Relaxed surfaces of Fe2RhBO6 (Pna21)

Miller indices refer to the conventional cell with roughly a = 10.1 Å, b = 4.5 Å, c = 8.6 Å. A slab's termination, or an adsorbate's site, needn't be the most stable one. Unless it was free, the lattice is the bulk crystal's, which may come from another functional.

A (100) slab with OH added as an adsorbate (8 B, 16 Fe, 1 H, 49 O and 8 Rh atoms, net moment 3 μB), relaxed in r2SCAN+U with the first 28 atoms held:
82
Lattice="-8.94 0 0 -4.47 -8.6061 0 0 0 23.7467" pbc="T T F"
O -7.84 -3.669 5.94
O -3.369 -3.669 5.941
O -7.735 -0.66 5.965
O -3.266 -0.659 5.965
O -12.205 -6.465 6.484
O -7.735 -6.465 6.485
Fe -6.996 -2.204 6.578
Fe -2.527 -2.203 6.579
Fe -8.764 -8.125 6.884
Fe -4.293 -8.126 6.883
Rh -8.902 -4.891 6.938
Rh -4.431 -4.891 6.938
O -9.962 -3.255 7.68
O -5.492 -3.255 7.679
B -11.528 -6.482 7.79
O -10.106 -6.495 7.803
B -7.058 -6.481 7.79
O -5.636 -6.494 7.803
O -5.425 -0.894 7.767
O -0.955 -0.895 7.766
O -7.874 -2.167 8.422
O -3.404 -2.166 8.422
B -9.316 -2.121 8.391
B -4.846 -2.121 8.391
O -7.732 -5.269 8.472
O -3.261 -5.269 8.472
O -12.193 -7.628 8.556
O -7.723 -7.628 8.557
Fe -6.692 -3.742 9.337
Fe -2.254 -3.745 9.34
Rh -6.72 -0.631 9.317
Rh -2.26 -0.637 9.336
Fe -9.082 -6.478 9.714
Fe -4.609 -6.506 9.712
O -9.928 -2.155 9.791
O -5.472 -2.153 9.761
O -10.071 -4.959 10.239
O -5.598 -4.991 10.222
O -10.11 -7.907 10.317
O -5.661 -7.915 10.344
O -7.73 -3.61 10.933
O -3.302 -3.601 10.942
O -7.818 -0.665 11.008
O -3.322 -0.731 11.036
O -7.923 -6.471 11.477
O -3.456 -6.435 11.45
Fe -8.77 -2.191 11.548
Fe -4.315 -2.195 11.626
Fe -11.127 -8.098 11.909
Fe -6.683 -8.087 11.938
Rh -11.146 -4.901 11.938
Rh -6.647 -4.939 11.926
O -5.615 -3.364 12.692
O -10.124 -3.331 12.733
O -5.63 -0.998 12.737
O -9.973 -6.463 12.812
O -5.504 -6.476 12.821
B -4.063 -6.433 12.836
O -1.188 -0.974 12.829
B -8.529 -6.435 12.871
O -7.714 -2.204 13.424
B -6.288 -2.171 13.432
O -12.359 -7.566 13.532
O -7.933 -5.212 13.495
O -3.473 -5.217 13.505
B -1.822 -2.193 13.537
O -7.881 -7.563 13.611
O -3.236 -2.216 13.597
Rh -8.889 -0.603 14.304
Fe -9.047 -3.845 14.381
Fe -4.578 -3.815 14.404
Rh -4.437 -0.627 14.423
Fe -10.881 -6.488 14.621
Fe -6.356 -6.506 14.663
O -10.015 -2.184 14.808
O -5.649 -2.19 14.764
O -10.197 -8.075 15.13
O -5.541 -8.001 15.305
O -10.074 -5.011 15.282
O -5.612 -4.98 15.293
H -2.527 -0.3 15.837
O -3.396 -0.752 15.977

A (100) slab with OH added as an adsorbate (8 B, 16 Fe, 1 H, 49 O and 8 Rh atoms, net moment 1 μB), relaxed in r2SCAN+U with the first 28 atoms held:
82
Lattice="-8.94 0 0 -4.47 -8.6061 0 0 0 23.7467" pbc="T T F"
O -7.84 -3.669 5.94
O -3.369 -3.669 5.941
O -7.735 -0.66 5.965
O -3.266 -0.659 5.965
O -12.205 -6.465 6.484
O -7.735 -6.465 6.485
Fe -6.996 -2.204 6.578
Fe -2.527 -2.203 6.579
Fe -8.764 -8.125 6.884
Fe -4.293 -8.126 6.883
Rh -8.902 -4.891 6.938
Rh -4.431 -4.891 6.938
O -9.962 -3.255 7.68
O -5.492 -3.255 7.679
B -11.528 -6.482 7.79
O -10.106 -6.495 7.803
B -7.058 -6.481 7.79
O -5.636 -6.494 7.803
O -5.425 -0.894 7.767
O -0.955 -0.895 7.766
O -7.874 -2.167 8.422
O -3.404 -2.166 8.422
B -9.316 -2.121 8.391
B -4.846 -2.121 8.391
O -7.732 -5.269 8.472
O -3.261 -5.269 8.472
O -12.193 -7.628 8.556
O -7.723 -7.628 8.557
Fe -6.71 -3.755 9.331
Fe -2.246 -3.752 9.338
Rh -6.727 -0.625 9.322
Rh -2.255 -0.625 9.325
Fe -9.088 -6.491 9.715
Fe -4.617 -6.491 9.711
O -9.93 -2.152 9.788
O -5.46 -2.151 9.788
O -10.072 -4.971 10.235
O -5.605 -4.975 10.234
O -10.133 -7.903 10.331
O -5.668 -7.899 10.337
O -7.744 -3.597 10.924
O -3.278 -3.585 10.933
O -7.831 -0.664 11.004
O -3.333 -0.676 11.025
O -7.95 -6.463 11.48
O -3.48 -6.444 11.453
Fe -8.793 -2.186 11.539
Fe -4.345 -2.175 11.546
Fe -11.163 -8.09 11.925
Fe -6.703 -8.062 11.927
Rh -11.152 -4.924 11.929
Rh -6.681 -4.93 11.932
O -10.151 -3.328 12.707
O -5.669 -3.338 12.703
O -10.002 -6.469 12.827
O -5.535 -6.468 12.824
B -4.093 -6.427 12.839
O -5.689 -0.979 12.762
O -1.212 -0.966 12.799
B -8.56 -6.431 12.877
O -7.766 -2.202 13.442
B -6.337 -2.166 13.448
O -12.396 -7.562 13.543
O -7.973 -5.202 13.493
O -3.505 -5.209 13.494
O -3.294 -2.193 13.486
B -1.869 -2.183 13.482
O -7.912 -7.558 13.613
Rh -8.943 -0.602 14.301
Fe -9.097 -3.831 14.37
Fe -4.635 -3.819 14.385
Rh -4.484 -0.616 14.415
Fe -10.919 -6.477 14.635
Fe -6.393 -6.507 14.665
O -5.681 -2.183 14.775
O -1.162 -2.176 14.775
O -10.225 -8.067 15.184
O -5.573 -7.995 15.313
O -10.111 -4.997 15.286
O -5.652 -4.979 15.294
H -2.544 -0.347 15.814
O -3.42 -0.787 15.945

A (100) slab with O added as an adsorbate (8 B, 16 Fe, 49 O and 8 Rh atoms, net moment 2 μB), relaxed in r2SCAN+U with the first 28 atoms held:
81
Lattice="-8.94 0 0 -4.47 -8.6061 0 0 0 23.7467" pbc="T T F"
O -7.84 -3.669 5.94
O -3.369 -3.669 5.941
O -7.735 -0.66 5.965
O -3.266 -0.659 5.965
O -12.205 -6.465 6.484
O -7.735 -6.465 6.485
Fe -6.996 -2.204 6.578
Fe -2.527 -2.203 6.579
Fe -8.764 -8.125 6.884
Fe -4.293 -8.126 6.883
Rh -8.902 -4.891 6.938
Rh -4.431 -4.891 6.938
O -9.962 -3.255 7.68
O -5.492 -3.255 7.679
B -11.528 -6.482 7.79
O -10.106 -6.495 7.803
B -7.058 -6.481 7.79
O -5.636 -6.494 7.803
O -5.425 -0.894 7.767
O -0.955 -0.895 7.766
O -7.874 -2.167 8.422
O -3.404 -2.166 8.422
B -9.316 -2.121 8.391
B -4.846 -2.121 8.391
O -7.732 -5.269 8.472
O -3.261 -5.269 8.472
O -12.193 -7.628 8.556
O -7.723 -7.628 8.557
Fe -6.716 -3.75 9.341
Fe -2.243 -3.755 9.334
Rh -6.724 -0.626 9.325
Rh -2.258 -0.625 9.32
Fe -9.087 -6.487 9.71
Fe -4.619 -6.489 9.713
O -9.93 -2.15 9.788
O -5.46 -2.153 9.788
O -10.078 -4.974 10.236
O -5.604 -4.971 10.239
O -10.135 -7.9 10.332
O -5.661 -7.903 10.327
O -7.746 -3.58 10.939
O -3.275 -3.599 10.928
O -7.798 -0.676 11.028
O -3.364 -0.667 11
O -7.954 -6.441 11.447
O -3.479 -6.466 11.479
Fe -8.817 -2.17 11.542
Fe -4.323 -2.188 11.546
Fe -11.158 -8.065 11.925
Fe -6.692 -8.094 11.919
Rh -11.153 -4.935 11.936
Rh -6.685 -4.925 11.933
O -10.136 -3.337 12.703
O -5.679 -3.33 12.717
O -10.011 -6.474 12.826
O -5.536 -6.474 12.824
B -8.569 -6.434 12.833
O -5.674 -0.967 12.806
O -1.21 -0.978 12.757
B -4.096 -6.438 12.87
O -3.285 -2.203 13.444
B -1.859 -2.156 13.437
O -7.918 -7.57 13.522
O -7.981 -5.217 13.494
O -3.503 -5.222 13.501
O -7.754 -2.192 13.511
B -6.326 -2.18 13.5
O -12.396 -7.586 13.593
Rh -4.458 -0.594 14.306
Fe -9.115 -3.841 14.371
Fe -4.628 -3.84 14.377
Rh -8.924 -0.62 14.455
Fe -6.457 -6.494 14.635
Fe -10.873 -6.517 14.693
O -5.616 -2.174 14.786
O -1.196 -2.172 14.774
O -5.768 -8.063 15.208
O -9.929 -7.931 15.299
O -10.148 -4.964 15.298
O -5.655 -5.003 15.28
O -7.911 -0.673 15.865

A (100) slab with O2H added as an adsorbate (8 B, 16 Fe, 1 H, 50 O and 8 Rh atoms, net moment 1 μB), relaxed in r2SCAN+U with the first 28 atoms held:
83
Lattice="-8.94 0 0 -4.47 -8.6061 0 0 0 23.7467" pbc="T T F"
O -7.84 -3.669 5.94
O -3.369 -3.669 5.941
O -7.735 -0.66 5.965
O -3.266 -0.659 5.965
O -12.205 -6.465 6.484
O -7.735 -6.465 6.485
Fe -6.996 -2.204 6.578
Fe -2.527 -2.203 6.579
Fe -8.764 -8.125 6.884
Fe -4.293 -8.126 6.883
Rh -8.902 -4.891 6.938
Rh -4.431 -4.891 6.938
O -9.962 -3.255 7.68
O -5.492 -3.255 7.679
B -11.528 -6.482 7.79
O -10.106 -6.495 7.803
B -7.058 -6.481 7.79
O -5.636 -6.494 7.803
O -5.425 -0.894 7.767
O -0.955 -0.895 7.766
O -7.874 -2.167 8.422
O -3.404 -2.166 8.422
B -9.316 -2.121 8.391
B -4.846 -2.121 8.391
O -7.732 -5.269 8.472
O -3.261 -5.269 8.472
O -12.193 -7.628 8.556
O -7.723 -7.628 8.557
Fe -2.231 -3.758 9.339
Fe -6.728 -3.744 9.341
Rh -6.725 -0.623 9.324
Rh -2.257 -0.628 9.317
Fe -9.086 -6.487 9.708
Fe -4.622 -6.48 9.714
O -5.463 -2.156 9.787
O -9.927 -2.15 9.789
O -10.071 -4.978 10.241
O -10.133 -7.897 10.325
O -5.659 -7.902 10.32
O -5.634 -4.973 10.26
O -7.754 -3.58 10.947
O -3.269 -3.609 10.929
O -7.791 -0.669 11.027
O -3.372 -0.674 10.99
O -3.487 -6.459 11.456
O -7.975 -6.433 11.464
Fe -4.328 -2.199 11.529
Fe -8.803 -2.156 11.569
Fe -6.697 -8.105 11.898
Fe -11.146 -8.05 11.928
Rh -11.153 -4.949 11.943
Rh -6.706 -4.92 11.951
O -10.129 -3.367 12.725
O -5.701 -3.312 12.716
O -1.237 -1.006 12.749
B -8.601 -6.46 12.845
O -5.537 -6.486 12.822
O -5.629 -0.954 12.794
O -10.028 -6.504 12.87
B -4.087 -6.424 12.855
O -3.285 -2.251 13.446
O -7.88 -7.585 13.506
O -8.012 -5.229 13.547
O -3.542 -5.198 13.459
B -1.854 -2.186 13.45
O -7.745 -2.101 13.491
B -6.321 -2.135 13.496
O -12.376 -7.577 13.557
Fe -4.603 -3.805 14.347
Rh -4.397 -0.602 14.295
Fe -9.252 -3.913 14.437
Rh -8.925 -0.583 14.368
Fe -6.526 -6.35 14.55
O -5.613 -2.154 14.784
O -1.184 -2.177 14.781
Fe -10.938 -6.696 14.896
O -5.802 -7.969 15.331
O -10.291 -5.034 15.344
O -5.636 -4.982 15.277
O -9.685 -7.91 15.368
O -7.843 -0.302 15.942
H -5.293 -7.704 16.115
O -12.205 -7.619 16.238

A (100) slab with O2H added as an adsorbate (8 B, 16 Fe, 1 H, 50 O and 8 Rh atoms, net moment 1 μB), relaxed in r2SCAN+U with the first 28 atoms held:
83
Lattice="-8.94 0 0 -4.47 -8.6061 0 0 0 23.7467" pbc="T T F"
O -7.84 -3.669 5.94
O -3.369 -3.669 5.941
O -7.735 -0.66 5.965
O -3.266 -0.659 5.965
O -12.205 -6.465 6.484
O -7.735 -6.465 6.485
Fe -6.996 -2.204 6.578
Fe -2.527 -2.203 6.579
Fe -8.764 -8.125 6.884
Fe -4.293 -8.126 6.883
Rh -8.902 -4.891 6.938
Rh -4.431 -4.891 6.938
O -9.962 -3.255 7.68
O -5.492 -3.255 7.679
B -11.528 -6.482 7.79
O -10.106 -6.495 7.803
B -7.058 -6.481 7.79
O -5.636 -6.494 7.803
O -5.425 -0.894 7.767
O -0.955 -0.895 7.766
O -7.874 -2.167 8.422
O -3.404 -2.166 8.422
B -9.316 -2.121 8.391
B -4.846 -2.121 8.391
O -7.732 -5.269 8.472
O -3.261 -5.269 8.472
O -12.193 -7.628 8.556
O -7.723 -7.628 8.557
Fe -6.702 -3.758 9.339
Fe -2.258 -3.744 9.339
Rh -6.727 -0.628 9.317
Rh -2.254 -0.623 9.325
Fe -9.091 -6.48 9.713
Fe -4.617 -6.488 9.708
O -9.932 -2.156 9.787
O -5.457 -2.15 9.79
O -5.601 -4.978 10.241
O -10.127 -7.903 10.32
O -5.663 -7.898 10.328
O -10.102 -4.972 10.256
O -7.738 -3.608 10.93
O -3.284 -3.579 10.945
O -7.841 -0.674 10.992
O -3.314 -0.67 11.032
O -7.957 -6.455 11.454
O -3.502 -6.436 11.462
Fe -8.798 -2.198 11.529
Fe -4.334 -2.157 11.563
Fe -11.167 -8.103 11.898
Fe -6.673 -8.045 11.936
Rh -11.176 -4.921 11.947
Rh -6.681 -4.949 11.943
O -5.655 -3.368 12.726
O -10.17 -3.314 12.716
O -5.703 -1.007 12.747
O -10.01 -6.482 12.818
B -4.135 -6.462 12.844
O -1.162 -0.955 12.802
O -5.558 -6.502 12.864
B -8.559 -6.428 12.852
O -7.752 -2.253 13.442
B -6.321 -2.189 13.447
O -12.354 -7.588 13.508
O -7.918 -7.582 13.546
O -8.005 -5.207 13.467
O -3.54 -5.232 13.54
O -3.274 -2.113 13.503
B -1.851 -2.141 13.5
Fe -9.073 -3.815 14.344
Rh -8.868 -0.613 14.299
Fe -4.76 -3.904 14.433
Rh -4.459 -0.585 14.371
Fe -11.001 -6.357 14.551
O -5.656 -2.174 14.781
O -1.136 -2.16 14.785
Fe -6.489 -6.673 14.931
O -10.258 -7.958 15.335
O -5.255 -7.935 15.346
O -10.117 -4.979 15.271
O -5.785 -5.027 15.352
O -3.312 -0.261 15.873
H -9.64 -7.642 16.031
O -7.866 -7.57 16.26

A (100) slab with O2H added as an adsorbate (8 B, 16 Fe, 1 H, 50 O and 8 Rh atoms, net moment 1 μB), relaxed in r2SCAN+U with the first 28 atoms held:
83
Lattice="-8.94 0 0 -4.47 -8.6061 0 0 0 23.7467" pbc="T T F"
O -7.84 -3.669 5.94
O -3.369 -3.669 5.941
O -7.735 -0.66 5.965
O -3.266 -0.659 5.965
O -12.205 -6.465 6.484
O -7.735 -6.465 6.485
Fe -6.996 -2.204 6.578
Fe -2.527 -2.203 6.579
Fe -8.764 -8.125 6.884
Fe -4.293 -8.126 6.883
Rh -8.902 -4.891 6.938
Rh -4.431 -4.891 6.938
O -9.962 -3.255 7.68
O -5.492 -3.255 7.679
B -11.528 -6.482 7.79
O -10.106 -6.495 7.803
B -7.058 -6.481 7.79
O -5.636 -6.494 7.803
O -5.425 -0.894 7.767
O -0.955 -0.895 7.766
O -7.874 -2.167 8.422
O -3.404 -2.166 8.422
B -9.316 -2.121 8.391
B -4.846 -2.121 8.391
O -7.732 -5.269 8.472
O -3.261 -5.269 8.472
O -12.193 -7.628 8.556
O -7.723 -7.628 8.557
Fe -6.701 -3.758 9.339
Fe -2.258 -3.744 9.34
Rh -6.727 -0.628 9.317
Rh -2.255 -0.623 9.324
Fe -9.092 -6.48 9.714
Fe -4.616 -6.487 9.708
O -9.933 -2.156 9.787
O -5.457 -2.15 9.79
O -5.6 -4.978 10.241
O -10.13 -7.902 10.32
O -5.663 -7.897 10.325
O -10.104 -4.973 10.26
O -7.739 -3.609 10.929
O -3.284 -3.58 10.947
O -7.843 -0.674 10.99
O -3.32 -0.669 11.027
O -7.957 -6.459 11.455
O -3.504 -6.432 11.464
Fe -8.799 -2.199 11.529
Fe -4.333 -2.156 11.569
Fe -11.167 -8.105 11.898
Fe -6.675 -8.049 11.928
Rh -6.683 -4.949 11.942
Rh -11.176 -4.92 11.951
O -5.658 -3.369 12.725
O -10.171 -3.311 12.716
O -5.707 -1.008 12.748
O -10.007 -6.487 12.823
B -4.131 -6.461 12.845
O -1.159 -0.952 12.795
O -5.557 -6.504 12.869
B -8.557 -6.425 12.855
O -7.755 -2.253 13.446
B -6.324 -2.188 13.45
O -12.35 -7.585 13.504
O -8.012 -5.198 13.459
O -3.541 -5.23 13.548
O -3.275 -2.099 13.491
B -1.851 -2.133 13.497
O -7.907 -7.577 13.556
Fe -9.072 -3.803 14.345
Rh -8.866 -0.602 14.295
Fe -4.782 -3.914 14.438
Rh -4.458 -0.584 14.368
Fe -10.993 -6.349 14.552
O -5.655 -2.179 14.78
O -1.143 -2.154 14.785
Fe -6.47 -6.697 14.895
O -10.29 -7.981 15.329
O -10.106 -4.979 15.275
O -5.822 -5.035 15.344
O -5.217 -7.911 15.366
O -3.383 -0.298 15.949
H -9.811 -7.763 16.143
O -7.736 -7.615 16.237

A (100) slab with O2H added as an adsorbate (8 B, 16 Fe, 1 H, 50 O and 8 Rh atoms, net moment 1 μB), relaxed in r2SCAN+U with the first 28 atoms held:
83
Lattice="-8.94 0 0 -4.47 -8.6061 0 0 0 23.7467" pbc="T T F"
O -7.84 -3.669 5.94
O -3.369 -3.669 5.941
O -7.735 -0.66 5.965
O -3.266 -0.659 5.965
O -12.205 -6.465 6.484
O -7.735 -6.465 6.485
Fe -6.996 -2.204 6.578
Fe -2.527 -2.203 6.579
Fe -8.764 -8.125 6.884
Fe -4.293 -8.126 6.883
Rh -8.902 -4.891 6.938
Rh -4.431 -4.891 6.938
O -9.962 -3.255 7.68
O -5.492 -3.255 7.679
B -11.528 -6.482 7.79
O -10.106 -6.495 7.803
B -7.058 -6.481 7.79
O -5.636 -6.494 7.803
O -5.425 -0.894 7.767
O -0.955 -0.895 7.766
O -7.874 -2.167 8.422
O -3.404 -2.166 8.422
B -9.316 -2.121 8.391
B -4.846 -2.121 8.391
O -7.732 -5.269 8.472
O -3.261 -5.269 8.472
O -12.193 -7.628 8.556
O -7.723 -7.628 8.557
Fe -6.709 -3.757 9.332
Fe -2.244 -3.755 9.338
Rh -6.727 -0.623 9.318
Rh -2.256 -0.624 9.326
Fe -9.083 -6.486 9.721
Fe -4.619 -6.49 9.714
O -9.932 -2.154 9.786
O -5.46 -2.151 9.786
O -10.075 -4.973 10.246
O -5.605 -4.975 10.239
O -10.132 -7.898 10.323
O -5.672 -7.896 10.34
O -7.74 -3.602 10.925
O -3.276 -3.592 10.934
O -7.841 -0.656 10.991
O -3.331 -0.679 11.028
O -7.948 -6.47 11.495
O -3.485 -6.433 11.461
Fe -8.791 -2.186 11.526
Fe -4.349 -2.183 11.542
Fe -11.172 -8.078 11.907
Fe -6.703 -8.061 11.934
Rh -11.156 -4.924 11.943
Rh -6.675 -4.932 11.942
O -10.156 -3.319 12.704
O -5.66 -3.337 12.71
O -5.709 -0.969 12.739
O -9.997 -6.477 12.847
O -5.536 -6.468 12.839
O -1.205 -0.961 12.804
B -8.55 -6.444 12.898
B -4.097 -6.416 12.853
O -7.789 -2.213 13.406
B -6.359 -2.179 13.416
O -12.382 -7.566 13.534
O -7.968 -5.208 13.502
O -3.511 -5.204 13.516
O -3.295 -2.179 13.463
B -1.867 -2.169 13.464
O -7.904 -7.569 13.638
Fe -9.091 -3.843 14.343
Rh -8.927 -0.583 14.303
Rh -4.522 -0.656 14.412
Fe -4.611 -3.776 14.478
Fe -10.919 -6.489 14.645
Fe -6.364 -6.518 14.704
O -5.752 -2.169 14.754
O -1.164 -2.178 14.781
O -10.227 -8.088 15.228
O -5.41 -7.915 15.334
O -10.134 -4.978 15.283
O -5.665 -4.953 15.317
O -3.39 -0.903 15.888
H -2.406 -2.447 15.966
O -3.358 -2.297 16.21

A (100) slab (8 B, 16 Fe, 48 O and 8 Rh atoms), relaxed in r2SCAN+U with the first 28 atoms held:
80
Lattice="-8.94 0 0 -4.47 -8.6061 0 0 0 23.7467" pbc="T T F"
O -7.84 -3.669 5.94
O -3.369 -3.669 5.941
O -7.735 -0.66 5.965
O -3.266 -0.659 5.965
O -12.205 -6.465 6.484
O -7.735 -6.465 6.485
Fe -6.996 -2.204 6.578
Fe -2.527 -2.203 6.579
Fe -8.764 -8.125 6.884
Fe -4.293 -8.126 6.883
Rh -8.902 -4.891 6.938
Rh -4.431 -4.891 6.938
O -9.962 -3.255 7.68
O -5.492 -3.255 7.679
B -11.528 -6.482 7.79
O -10.106 -6.495 7.803
B -7.058 -6.481 7.79
O -5.636 -6.494 7.803
O -5.425 -0.894 7.767
O -0.955 -0.895 7.766
O -7.874 -2.167 8.422
O -3.404 -2.166 8.422
B -9.316 -2.121 8.391
B -4.846 -2.121 8.391
O -7.732 -5.269 8.472
O -3.261 -5.269 8.472
O -12.193 -7.628 8.556
O -7.723 -7.628 8.557
Fe -6.712 -3.754 9.334
Fe -2.241 -3.754 9.333
Rh -6.726 -0.625 9.324
Rh -2.255 -0.625 9.323
Fe -9.09 -6.488 9.712
Fe -4.62 -6.488 9.712
O -9.93 -2.151 9.788
O -5.46 -2.152 9.788
O -10.079 -4.976 10.238
O -5.609 -4.975 10.239
O -10.134 -7.902 10.335
O -5.664 -7.902 10.335
O -7.752 -3.596 10.924
O -3.282 -3.597 10.923
O -7.808 -0.674 11.02
O -3.338 -0.674 11.02
O -7.959 -6.451 11.465
O -3.49 -6.451 11.466
Fe -8.8 -2.186 11.544
Fe -4.33 -2.187 11.544
Fe -11.177 -8.055 11.922
Fe -6.707 -8.056 11.922
Rh -11.163 -4.927 11.934
Rh -6.692 -4.927 11.934
O -10.162 -3.324 12.701
O -5.692 -3.323 12.701
O -10.014 -6.47 12.834
O -5.544 -6.47 12.835
O -5.688 -0.965 12.785
O -1.217 -0.966 12.784
B -8.571 -6.422 12.864
B -4.101 -6.421 12.864
O -7.994 -5.196 13.489
O -3.525 -5.196 13.488
O -7.781 -2.193 13.453
B -6.359 -2.176 13.468
O -3.312 -2.193 13.453
B -1.889 -2.177 13.467
O -12.392 -7.555 13.576
O -7.921 -7.556 13.574
Rh -8.983 -0.588 14.315
Rh -4.512 -0.588 14.314
Fe -9.128 -3.822 14.374
Fe -4.658 -3.822 14.373
Fe -10.89 -6.508 14.677
Fe -6.42 -6.509 14.678
O -5.683 -2.16 14.773
O -1.214 -2.16 14.773
O -10.046 -7.972 15.314
O -5.577 -7.974 15.315
O -10.156 -4.962 15.292
O -5.686 -4.964 15.292
